Relaxed structures: Fm-3m CaF2(111) on P-3m1 CaZn2P2(0001)

1 cell of CaF2(111) on 1 of CaZn2P2(0001), with [1-10] along [11-20]; the film is strained by +4.3% and +4.3% in the plane and −4.0% along its normal. The learned potential PET-MAD placed the film on the substrate, for up to three pairs of terminations. DFT then relaxed up to 6 Å on each side of the interface, with the rest of the substrate held and the rest of the film rigid, and the same atoms of each slab alone.

The interface (10 Ca, 12 F, 8 P and 8 Zn atoms), relaxed in r2SCAN+rVV10:
38
Lattice="4.0037 0 0 -2.0019 3.4673 0 0 0 57.6" pbc="T T F"
Zn 2 1.157 7.079
P -0.003 2.312 7.436
Ca 4.003 0 9.348
P 2.002 1.155 11.118
Zn 0 2.312 11.815
Zn 2.002 1.156 13.623
P 0 2.312 14.327
Ca 0 0 16.114
P 2.002 1.156 17.9
Zn 0 2.312 18.605
Zn 2.002 1.156 20.413
P 0 2.312 21.117
Ca 0 0 22.904
P 2.002 1.156 24.691
Zn 0 2.312 25.395
Zn 2.002 1.156 27.203
P 0 2.312 27.907
Ca 0 0.001 29.689
P 2.002 1.157 31.541
Zn 0 2.312 32.013
F 0 2.313 34.122
Ca 2.001 1.157 34.73
F 0 0.002 35.445
F 2.002 1.158 37.018
Ca 0 0.003 37.733
F 0 2.314 38.443
F 0 0.003 40.029
Ca 0 2.314 40.74
F 2.002 1.159 41.451
F 0 2.314 43.039
Ca 2.001 1.159 43.749
F 0 0.003 44.46
F 2.003 1.157 46.05
Ca 4 0.002 46.764
F 0.003 2.314 47.483
F 0.006 0.002 49.04
Ca 0.002 2.311 49.766
F 2.009 1.161 50.496

The strained slab of Fm-3m CaF2(111) alone (6 Ca and 12 F atoms), relaxed in r2SCAN+rVV10:
18
Lattice="4.0037 0 0 -2.0019 3.4673 0 0 0 30.24" pbc="T T F"
F 0.004 2.317 6.868
Ca 2.004 1.16 7.598
F 0.003 0.006 8.326
F 2.003 1.161 9.882
Ca -0.001 0.004 10.601
F 0 2.318 11.315
F -0.001 0.006 12.905
Ca -0.002 2.317 13.616
F 2.001 1.161 14.327
F -0.001 2.317 15.915
Ca 2 1.161 16.626
F -0.001 0.006 17.337
F 2.002 1.16 18.926
Ca 3.998 0.005 19.64
F 0.002 2.317 20.359
F 0.005 0.005 21.916
Ca 0.001 2.314 22.643
F 2.008 1.164 23.372
